Relaxed structures: F-43m GaSb(100) on P63cm YInO3(10-10)

4 cells of GaSb(100) on 1 of YInO3(10-10), with [010] along [1-210]; the film is strained by +2.7% and +0.4% in the plane and −1.3% along its normal. The learned potential PET-MAD placed the film on the substrate, for up to three pairs of terminations. DFT then relaxed up to 6 Å on each side of the interface, with the rest of the substrate held and the rest of the film rigid, and the same atoms of each slab alone.

The strained slab of F-43m GaSb(100) alone (32 Ga and 32 Sb atoms), relaxed in r2SCAN+rVV10:
64
Lattice="6.2753 0 0 0 12.2627 0 0 0 34.56" pbc="T T F"
Ga 0.782 0.67 6.504
Ga 0.782 6.802 6.504
Sb 5.272 2.428 6.599
Sb 2.57 5.047 6.598
Sb 5.272 8.559 6.599
Sb 2.57 11.178 6.599
Ga 3.921 0.672 8.214
Ga 0.784 3.737 8.219
Ga 3.921 6.803 8.214
Ga 0.783 9.868 8.219
Sb 2.352 2.202 9.75
Sb 5.491 5.273 9.749
Sb 2.352 8.333 9.75
Sb 5.491 11.404 9.749
Ga 0.786 0.67 11.248
Ga 3.923 3.736 11.248
Ga 0.786 6.801 11.248
Ga 3.923 9.867 11.248
Sb 5.492 2.203 12.755
Sb 2.354 5.268 12.755
Sb 5.492 8.334 12.755
Sb 2.354 11.4 12.755
Ga 3.923 0.67 14.262
Ga 0.786 3.736 14.262
Ga 3.923 6.801 14.262
Ga 0.786 9.867 14.262
Sb 2.354 2.203 15.768
Sb 5.492 5.268 15.768
Sb 2.354 8.334 15.768
Sb 5.492 11.4 15.768
Ga 0.786 0.67 17.275
Ga 3.923 3.736 17.275
Ga 0.786 6.801 17.275
Ga 3.923 9.867 17.275
Sb 5.492 2.203 18.782
Sb 2.354 5.268 18.782
Sb 5.492 8.334 18.782
Sb 2.354 11.4 18.782
Ga 3.923 0.67 20.289
Ga 0.786 3.736 20.289
Ga 3.923 6.801 20.289
Ga 0.786 9.867 20.289
Sb 2.354 2.203 21.796
Sb 5.492 5.268 21.796
Sb 2.354 8.334 21.796
Sb 5.492 11.4 21.796
Ga 0.786 0.67 23.303
Ga 3.923 3.736 23.303
Ga 0.786 6.801 23.303
Ga 3.923 9.867 23.303
Sb 5.49 2.211 24.799
Sb 2.358 5.262 24.799
Sb 5.49 8.342 24.799
Sb 2.358 11.393 24.799
Ga 3.924 0.672 26.347
Ga 3.924 6.804 26.347
Ga 0.786 3.736 26.356
Ga 0.786 9.868 26.356
Sb 2.147 1.99 27.943
Sb 5.714 5.5 27.944
Sb 2.147 8.121 27.943
Sb 5.714 11.631 27.944
Ga 3.933 3.745 28.034
Ga 3.933 9.876 28.034

The interface (32 Ga, 24 In, 72 O, 32 Sb and 24 Y atoms), relaxed in r2SCAN+rVV10:
184
Lattice="6.2753 0 0 0 12.2627 0 0 0 57.6" pbc="T T F"
O 1.78 0.902 6.769
O 6.059 3.372 6.824
O 4.501 7.035 6.767
O 0.222 9.507 6.823
In 1.829 2.915 6.978
O 2.108 4.929 6.994
In 4.45 9.046 6.977
O 4.168 11.06 6.992
Y 6.204 5.663 7.067
Y 0.073 11.796 7.067
Y 3.153 0.065 8.608
In 5.172 2.873 8.633
Y 3.123 6.197 8.608
In 1.104 9.005 8.631
O 5.403 0.773 8.653
O 3.108 2.478 8.68
O 0.874 6.904 8.652
O 3.17 8.61 8.677
O 5.02 5.004 8.757
O 1.257 11.135 8.757
O 2.168 4.977 10.325
O 4.108 11.108 10.326
In 2.075 2.879 10.496
O 6.245 3.198 10.461
Y 6.27 5.757 10.53
In 4.2 9.011 10.495
O 0.031 9.33 10.46
Y 0.006 11.888 10.53
O 2.009 0.809 10.659
O 4.267 6.94 10.657
O 5.138 0.8 12.139
O 1.138 6.931 12.139
In 5.229 2.879 12.298
O 3.138 3.226 12.298
Y 3.138 5.758 12.298
In 1.046 9.011 12.298
O 3.138 9.357 12.298
Y 3.138 11.889 12.298
O 5.316 4.981 12.448
O 0.959 11.112 12.448
Y 0 0.061 14.109
O 2.275 0.8 14.109
O 0 2.484 14.109
In 2.092 2.879 14.109
O 1.918 4.981 14.109
Y 0 6.193 14.109
O 4 6.931 14.109
O 0 8.615 14.109
In 4.183 9.011 14.109
O 4.357 11.112 14.109
O 5.316 4.981 15.77
O 0.959 11.112 15.77
In 5.229 2.879 15.921
O 3.138 3.226 15.921
Y 3.138 5.758 15.921
In 1.046 9.011 15.921
O 3.138 9.357 15.921
Y 3.138 11.889 15.921
O 5.138 0.8 16.08
O 1.138 6.931 16.08
O 2 0.8 17.573
O 4.275 6.931 17.573
In 2.092 2.879 17.732
O 0 3.226 17.732
Y 0 5.758 17.732
In 4.184 9.011 17.732
O 0 9.357 17.732
Y 0 11.889 17.732
O 2.179 4.981 17.883
O 4.097 11.112 17.883
Y 3.138 0.061 19.544
O 5.413 0.8 19.544
O 3.138 2.484 19.544
In 5.23 2.879 19.544
O 5.056 4.981 19.544
Y 3.138 6.193 19.544
O 0.862 6.931 19.544
O 3.138 8.615 19.544
In 1.046 9.011 19.544
O 1.22 11.112 19.544
O 2.179 4.981 21.205
O 4.097 11.112 21.205
In 2.092 2.879 21.355
O 0 3.226 21.355
Y 0 5.758 21.355
In 4.184 9.011 21.355
O 0 9.357 21.355
Y 0 11.889 21.355
O 2 0.8 21.514
O 4.275 6.931 21.514
O 5.156 0.844 23.004
O 1.133 6.952 23.007
Y 3.14 5.739 23.12
O 3.13 9.327 23.145
Y 3.137 11.881 23.116
In 5.241 2.905 23.242
O 3.136 3.207 23.155
In 1.035 9.03 23.206
O 5.334 4.982 23.338
O 0.965 11.126 23.319
O 4.415 11.099 24.842
Y 6.246 0.105 24.942
O 1.884 4.987 24.89
O 2.263 0.754 24.982
In 2.083 2.858 24.981
Y 0.057 6.242 24.961
O 4.063 6.855 24.952
O 6.263 8.637 25.025
In 4.163 8.963 24.972
O 6.242 2.519 25.147
O 3.381 3.426 26.443
O 2.902 9.513 26.471
Y 3.208 5.644 26.584
Y 3.174 11.717 26.565
O 0.844 11.264 26.746
O 1.377 6.959 26.819
In 0.937 9.085 26.942
O 5.071 0.606 26.979
O 5.497 5.23 26.996
In 5.248 2.945 27.081
Ga 0.205 0.056 28.238
Ga 0.361 6.162 28.262
Sb 5.383 8.351 29.192
Sb 2.333 4.87 29.522
Sb 2.367 11.211 29.582
Sb 5.524 2.121 29.714
Ga 3.625 6.758 30.884
Ga 0.616 9.755 30.96
Ga 3.682 0.65 31.062
Ga 0.691 3.738 31.201
Sb 5.325 5.354 32.49
Sb 2.232 8.342 32.516
Sb 5.383 11.393 32.493
Sb 2.248 2.204 32.626
Ga 0.674 0.675 34.036
Ga 3.812 3.74 34.036
Ga 0.674 6.806 34.036
Ga 3.812 9.872 34.036
Sb 5.38 2.207 35.543
Sb 2.243 5.273 35.543
Sb 5.38 8.339 35.543
Sb 2.243 11.404 35.543
Ga 3.812 0.675 37.05
Ga 0.674 3.74 37.05
Ga 3.812 6.806 37.05
Ga 0.674 9.872 37.05
Sb 2.243 2.207 38.557
Sb 5.38 5.273 38.557
Sb 2.243 8.339 38.557
Sb 5.38 11.404 38.557
Ga 0.674 0.675 40.064
Ga 3.812 3.74 40.064
Ga 0.674 6.806 40.064
Ga 3.812 9.872 40.064
Sb 5.38 2.207 41.571
Sb 2.243 5.273 41.571
Sb 5.38 8.339 41.571
Sb 2.243 11.404 41.571
Ga 3.812 0.675 43.078
Ga 0.674 3.74 43.078
Ga 3.812 6.806 43.078
Ga 0.674 9.872 43.078
Sb 2.243 2.207 44.585
Sb 5.38 5.273 44.585
Sb 2.243 8.339 44.585
Sb 5.38 11.404 44.585
Ga 0.674 0.675 46.092
Ga 3.812 3.74 46.092
Ga 0.674 6.806 46.092
Ga 3.812 9.872 46.092
Sb 5.378 2.215 47.587
Sb 2.247 5.267 47.587
Sb 5.378 8.347 47.587
Sb 2.247 11.398 47.587
Ga 3.812 0.677 49.136
Ga 0.674 3.741 49.144
Ga 3.812 6.808 49.136
Ga 0.674 9.872 49.144
Sb 2.036 1.995 50.731
Sb 5.602 5.504 50.732
Sb 2.036 8.126 50.731
Sb 5.602 11.636 50.732
Ga 3.821 3.749 50.823
Ga 3.821 9.881 50.823

The interface (32 Ga, 24 In, 72 O, 32 Sb and 24 Y atoms), relaxed in r2SCAN+rVV10:
184
Lattice="6.2753 0 0 0 12.2627 0 0 0 57.6" pbc="T T F"
O 2.921 3.334 6.838
O 5.228 4.878 6.766
O 3.358 9.468 6.835
O 1.048 11.01 6.765
O 4.954 0.848 7.026
In 4.972 2.863 6.984
O 1.327 6.981 7.024
In 1.307 8.996 6.985
Y 3.131 5.629 7.08
Y 3.145 11.763 7.08
O 2.01 0.744 8.521
O 4.266 6.876 8.518
In 2.024 2.843 8.639
Y 6.27 5.746 8.627
In 4.252 8.974 8.637
Y 0.005 11.876 8.627
O 6.24 3.187 8.7
O 0.037 9.319 8.701
O 2.148 4.976 8.902
O 4.128 11.107 8.901
Y 3.141 0.08 10.533
O 5.41 0.811 10.503
O 3.102 2.491 10.468
In 5.206 2.884 10.512
O 5.061 4.984 10.482
Y 3.135 6.211 10.533
O 0.866 6.943 10.502
O 3.176 8.622 10.467
In 1.071 9.016 10.511
O 1.215 11.115 10.483
O 2.179 4.981 12.157
O 4.097 11.112 12.157
In 2.092 2.879 12.307
O 0 3.226 12.307
Y 0 5.758 12.307
In 4.184 9.011 12.307
O 0 9.357 12.307
Y 0 11.889 12.307
O 2 0.8 12.466
O 4.275 6.931 12.466
O 5.138 0.8 13.96
O 1.138 6.931 13.96
In 5.229 2.879 14.119
O 3.138 3.226 14.119
Y 3.138 5.758 14.119
In 1.046 9.011 14.119
O 3.138 9.357 14.119
Y 3.138 11.889 14.119
O 5.316 4.981 14.27
O 0.959 11.112 14.27
Y 0 0.061 15.93
O 2.275 0.8 15.93
O 0 2.484 15.93
In 2.092 2.879 15.93
O 1.918 4.981 15.93
Y 0 6.193 15.93
O 4 6.931 15.93
O 0 8.615 15.93
In 4.183 9.011 15.93
O 4.357 11.112 15.93
O 5.316 4.981 17.591
O 0.959 11.112 17.591
In 5.229 2.879 17.742
O 3.138 3.226 17.742
Y 3.138 5.758 17.742
In 1.046 9.011 17.742
O 3.138 9.357 17.742
Y 3.138 11.889 17.742
O 5.138 0.8 17.901
O 1.138 6.931 17.901
O 2 0.8 19.395
O 4.275 6.931 19.395
In 2.092 2.879 19.553
O 0 3.226 19.554
Y 0 5.758 19.554
In 4.184 9.011 19.553
O 0 9.357 19.554
Y 0 11.889 19.554
O 2.179 4.981 19.704
O 4.097 11.112 19.704
Y 3.138 0.061 21.365
O 5.413 0.8 21.365
O 3.138 2.484 21.365
In 5.23 2.879 21.365
O 5.056 4.981 21.365
Y 3.138 6.193 21.365
O 0.862 6.931 21.365
O 3.138 8.615 21.365
In 1.046 9.011 21.365
O 1.22 11.112 21.365
O 2.183 4.952 23.014
O 4.082 11.06 23.014
Y 0.005 5.747 23.127
Y 6.272 11.866 23.127
In 2.086 2.857 23.22
O 6.271 3.246 23.163
O 0.017 9.364 23.175
O 2.007 0.784 23.333
O 4.248 6.927 23.349
In 4.19 8.986 23.255
O 5.086 0.807 24.719
O 1.178 6.924 24.758
In 5.216 2.927 24.983
O 3.123 3.258 25.041
Y 3.091 5.717 24.967
In 1.092 9.037 24.989
Y 3.161 11.857 24.956
O 5.276 5.049 25.084
O 0.958 11.155 25.127
O 3.2 9.374 25.159
O 0.215 2.438 26.488
O 6.068 8.52 26.463
Y 6.264 0.245 26.561
Y 6.188 6.32 26.582
O 2.332 0.739 26.768
O 1.766 5.029 26.8
O 4.351 11.363 26.946
In 2.177 2.897 26.963
O 3.898 6.771 27.011
In 4.197 9.026 27.09
Ga 2.948 11.92 28.24
Ga 2.771 5.822 28.266
Sb 4.024 3.63 29.197
Sb 0.792 7.102 29.524
Sb 0.772 0.757 29.583
Sb 3.912 9.861 29.714
Ga 5.777 5.223 30.898
Ga 2.515 2.223 30.962
Ga 5.734 11.337 31.079
Ga 2.443 8.248 31.19
Sb 4.026 0.589 32.499
Sb 0.901 3.637 32.521
Sb 4.08 6.633 32.494
Sb 0.892 9.773 32.631
Ga 5.598 2.109 34.041
Ga 2.461 5.175 34.041
Ga 5.598 8.24 34.041
Ga 2.461 11.306 34.041
Sb 0.892 0.576 35.548
Sb 4.029 3.642 35.548
Sb 0.892 6.707 35.548
Sb 4.029 9.773 35.548
Ga 2.461 2.109 37.055
Ga 5.598 5.175 37.055
Ga 2.461 8.24 37.055
Ga 5.598 11.306 37.055
Sb 4.029 0.576 38.562
Sb 0.892 3.642 38.562
Sb 4.029 6.707 38.562
Sb 0.892 9.773 38.562
Ga 5.598 2.109 40.069
Ga 2.461 5.175 40.069
Ga 5.598 8.24 40.069
Ga 2.461 11.306 40.069
Sb 0.892 0.576 41.575
Sb 4.029 3.642 41.575
Sb 0.892 6.707 41.575
Sb 4.029 9.773 41.575
Ga 2.461 2.109 43.083
Ga 5.598 5.175 43.083
Ga 2.461 8.24 43.083
Ga 5.598 11.306 43.083
Sb 4.029 0.576 44.589
Sb 0.892 3.642 44.589
Sb 4.029 6.707 44.589
Sb 0.892 9.773 44.589
Ga 5.598 2.109 46.096
Ga 2.461 5.175 46.096
Ga 5.598 8.24 46.096
Ga 2.461 11.306 46.096
Sb 0.89 0.584 47.592
Sb 4.033 3.635 47.592
Sb 0.89 6.716 47.592
Sb 4.033 9.767 47.592
Ga 2.461 2.11 49.149
Ga 5.599 5.177 49.14
Ga 2.461 8.241 49.149
Ga 5.599 11.309 49.14
Sb 3.822 0.363 50.736
Sb 1.113 3.873 50.737
Sb 3.822 6.495 50.736
Sb 1.113 10.004 50.737
Ga 5.608 2.118 50.827
Ga 5.608 8.249 50.827
